Relaxed structures: Cmcm Sr3Sn2O7(100) on I-4 ZnIn2Se4(100)

2 cells of Sr3Sn2O7(100) on 1 of ZnIn2Se4(100), with [001] along [010]; the film is strained by −0.1% and −0.3% in the plane and +0.3% along its normal. The learned potential PET-MAD placed the film on the substrate, for up to three pairs of terminations. DFT then relaxed up to 6 Å on each side of the interface, with the rest of the substrate held and the rest of the film rigid, and the same atoms of each slab alone.

The interface (16 In, 56 O, 32 Se, 16 Sn, 24 Sr and 8 Zn atoms), relaxed in r2SCAN+rVV10:
152
Lattice="5.7044 0 0 0 11.5475 0 0 0 57.6" pbc="T T F"
Se 4.326 10.201 6.733
Se 1.536 7.035 6.782
In 0.022 8.534 8.098
Zn 2.514 6.176 8.691
In 3.219 11.057 8.781
Se 1.354 4.264 9.657
Se 4.468 1.53 9.779
Se 4.177 7.357 9.93
Se 1.326 9.952 10.028
Zn 0.011 0.024 11.314
In 2.836 2.9 11.298
In 5.69 5.774 11.301
Se 4.202 10.03 12.528
Se 1.624 7.292 12.649
Se 1.229 1.518 12.802
Se 4.354 4.256 12.923
In 2.852 0 14.152
Zn 2.852 5.774 14.152
In 0 8.661 14.152
Se 1.35 4.256 15.38
Se 4.476 1.518 15.502
Se 4.081 7.292 15.654
Se 1.502 10.03 15.775
Zn 0 0 17.004
In 2.852 2.887 17.004
In 0 5.774 17.004
Se 4.202 10.03 18.233
Se 1.624 7.292 18.354
Se 1.229 1.518 18.506
Se 4.354 4.256 18.627
In 2.852 0 19.856
Zn 2.852 5.774 19.856
In 0 8.661 19.856
Se 1.35 4.256 21.085
Se 4.476 1.518 21.206
Se 4.081 7.292 21.358
Se 1.502 10.03 21.48
Zn 0 0 22.708
In 2.852 2.887 22.708
In 0 5.774 22.708
Se 4.202 10.03 23.937
Se 1.624 7.292 24.058
Se 1.23 1.501 24.211
Se 4.352 4.273 24.332
Zn 2.842 5.811 25.566
In 0.001 8.657 25.563
In 2.862 11.532 25.567
Se 1.533 4.164 26.815
Se 4.345 1.573 26.957
Se 4.099 7.302 27.101
Se 1.489 10.019 27.216
In 5.32 5.224 28.083
Zn 0.279 0.351 28.169
In 2.731 2.717 28.788
Se 1.231 1.179 30.129
Se 4.188 4.33 30.138
O 2.863 3.449 32.451
O 0.057 5.75 32.479
O 2.861 9.068 32.487
O 5.659 11.326 32.475
Sr 3.124 0.007 32.611
Sr 0.285 3.216 32.615
Sr 3.098 5.954 32.686
Sr 0.279 8.878 32.663
O 1.778 1.383 34.2
O 4.64 1.882 34.234
O 1.768 7.17 34.349
O 4.624 7.644 34.32
Sn 0.111 0.192 34.463
Sn 2.974 3.059 34.459
Sn 0.116 5.967 34.5
Sn 2.969 8.843 34.508
O 1.316 4.288 34.742
O 4.164 4.74 34.738
O 1.31 10.069 34.748
O 4.154 10.517 34.775
Sr 2.854 0.18 36.527
O 0.152 0.561 36.494
O 2.984 2.7 36.492
Sr 0.01 3.078 36.518
Sr 2.869 5.953 36.532
O 0.129 6.31 36.518
O 2.982 8.481 36.522
Sr 0.015 8.845 36.528
O 1.499 4.513 38.24
O 4.352 4.512 38.234
O 1.499 10.287 38.24
O 4.352 10.286 38.234
Sn 0.073 0.186 38.531
Sn 2.924 3.066 38.531
Sn 0.073 5.959 38.531
Sn 2.924 8.84 38.531
O 1.498 1.627 38.776
O 4.349 1.625 38.766
O 1.498 7.4 38.776
O 4.349 7.398 38.766
Sr 2.925 0.128 40.357
Sr 0.071 3.125 40.355
Sr 2.925 5.901 40.357
Sr 0.071 8.898 40.355
O 2.93 3.369 40.564
O 0.068 5.657 40.564
O 2.93 9.143 40.564
O 0.068 11.431 40.564
O 2.925 0.486 42.746
O 0.073 2.767 42.746
O 2.925 6.26 42.746
O 0.073 8.54 42.746
Sr 0.072 0.241 42.953
Sr 2.925 3.011 42.954
Sr 0.072 6.015 42.953
Sr 2.925 8.785 42.954
O 1.499 4.513 44.536
O 4.35 4.512 44.538
O 1.499 10.287 44.536
O 4.35 10.286 44.538
Sn 2.924 0.179 44.778
Sn 0.073 3.073 44.778
Sn 2.924 5.953 44.778
Sn 0.073 8.847 44.778
O 1.499 1.626 45.07
O 4.351 1.626 45.075
O 1.499 7.4 45.07
O 4.351 7.4 45.075
Sr 0.142 0.185 46.78
Sr 3 3.066 46.783
O 0.005 3.438 46.802
O 2.855 5.588 46.803
Sr 0.142 5.959 46.78
Sr 3 8.839 46.783
O 0.005 9.211 46.802
O 2.855 11.361 46.803
O 4.552 1.391 48.557
O 1.702 1.863 48.561
O 4.552 7.165 48.557
O 1.703 7.637 48.561
Sn 2.882 0.172 48.826
Sn 0.033 3.079 48.828
Sn 2.882 5.946 48.826
Sn 0.033 8.853 48.828
O 4.063 4.26 49.025
O 1.21 4.768 49.028
O 4.063 10.034 49.025
O 1.21 10.541 49.028
Sr 5.572 0.286 50.655
Sr 2.728 2.961 50.655
Sr 5.572 6.06 50.655
Sr 2.728 8.735 50.655
O 2.988 0.48 50.836
O 0.127 2.771 50.838
O 2.988 6.253 50.836
O 0.127 8.544 50.838

The strained slab of Cmcm Sr3Sn2O7(100) alone (56 O, 16 Sn and 24 Sr atoms), relaxed in r2SCAN+rVV10:
96
Lattice="5.7044 0 0 0 11.5475 0 0 0 32" pbc="T T F"
O 2.978 3.352 6.817
O 0.119 5.644 6.817
O 2.978 9.122 6.817
O 0.121 11.413 6.819
Sr 2.714 0.06 7.002
Sr 5.567 3.163 7
Sr 2.715 5.835 7
Sr 5.565 8.933 6.999
O 4.056 1.357 8.631
O 1.206 1.859 8.62
O 4.054 7.129 8.634
O 1.203 7.636 8.625
Sn 0.023 0.174 8.828
Sn 2.874 3.042 8.826
Sn 0.022 5.95 8.827
Sn 2.874 8.818 8.828
O 4.543 4.261 9.1
O 1.69 4.731 9.094
O 4.546 10.032 9.099
O 1.694 10.506 9.096
Sr 2.986 0.168 10.874
O 0.003 0.533 10.852
O 2.842 2.687 10.852
Sr 0.135 3.057 10.873
Sr 2.988 5.937 10.87
O 0.002 6.307 10.852
O 2.844 8.458 10.852
Sr 0.134 8.828 10.875
O 1.49 4.498 12.585
O 4.343 4.497 12.58
O 1.49 10.271 12.585
O 4.343 10.27 12.58
Sn 0.064 0.17 12.877
Sn 2.915 3.051 12.877
Sn 0.064 5.944 12.877
Sn 2.915 8.825 12.877
O 1.489 1.611 13.122
O 4.34 1.609 13.111
O 1.489 7.385 13.122
O 4.34 7.383 13.111
Sr 2.916 0.112 14.702
Sr 0.062 3.109 14.7
Sr 2.916 5.886 14.702
Sr 0.062 8.883 14.7
O 2.921 3.354 14.909
O 0.059 5.642 14.909
O 2.921 9.128 14.909
O 0.059 11.415 14.909
O 2.916 0.471 17.091
O 0.064 2.752 17.091
O 2.916 6.245 17.091
O 0.064 8.525 17.091
Sr 0.063 0.226 17.299
Sr 2.916 2.996 17.299
Sr 0.063 6 17.299
Sr 2.916 8.77 17.299
O 1.49 4.498 18.881
O 4.341 4.497 18.883
O 1.49 10.271 18.881
O 4.341 10.271 18.883
Sn 2.916 0.164 19.123
Sn 0.064 3.058 19.123
Sn 2.916 5.938 19.123
Sn 0.064 8.832 19.123
O 1.49 1.611 19.415
O 4.342 1.611 19.42
O 1.49 7.385 19.415
O 4.342 7.385 19.42
Sr 0.133 0.17 21.125
Sr 2.991 3.05 21.128
O 5.701 3.422 21.147
O 2.846 5.572 21.148
Sr 0.133 5.944 21.125
Sr 2.991 8.824 21.128
O 5.701 9.196 21.147
O 2.846 11.346 21.148
O 4.543 1.376 22.902
O 1.694 1.848 22.906
O 4.543 7.149 22.902
O 1.694 7.621 22.906
Sn 2.873 0.157 23.172
Sn 0.024 3.064 23.173
Sn 2.873 5.931 23.172
Sn 0.024 8.838 23.173
O 4.054 4.245 23.37
O 1.201 4.753 23.373
O 4.054 10.019 23.37
O 1.201 10.526 23.373
Sr 5.563 0.271 25
Sr 2.719 2.946 25
Sr 5.563 6.045 25
Sr 2.719 8.72 25
O 2.979 0.465 25.182
O 0.118 2.756 25.183
O 2.979 6.238 25.182
O 0.118 8.529 25.183
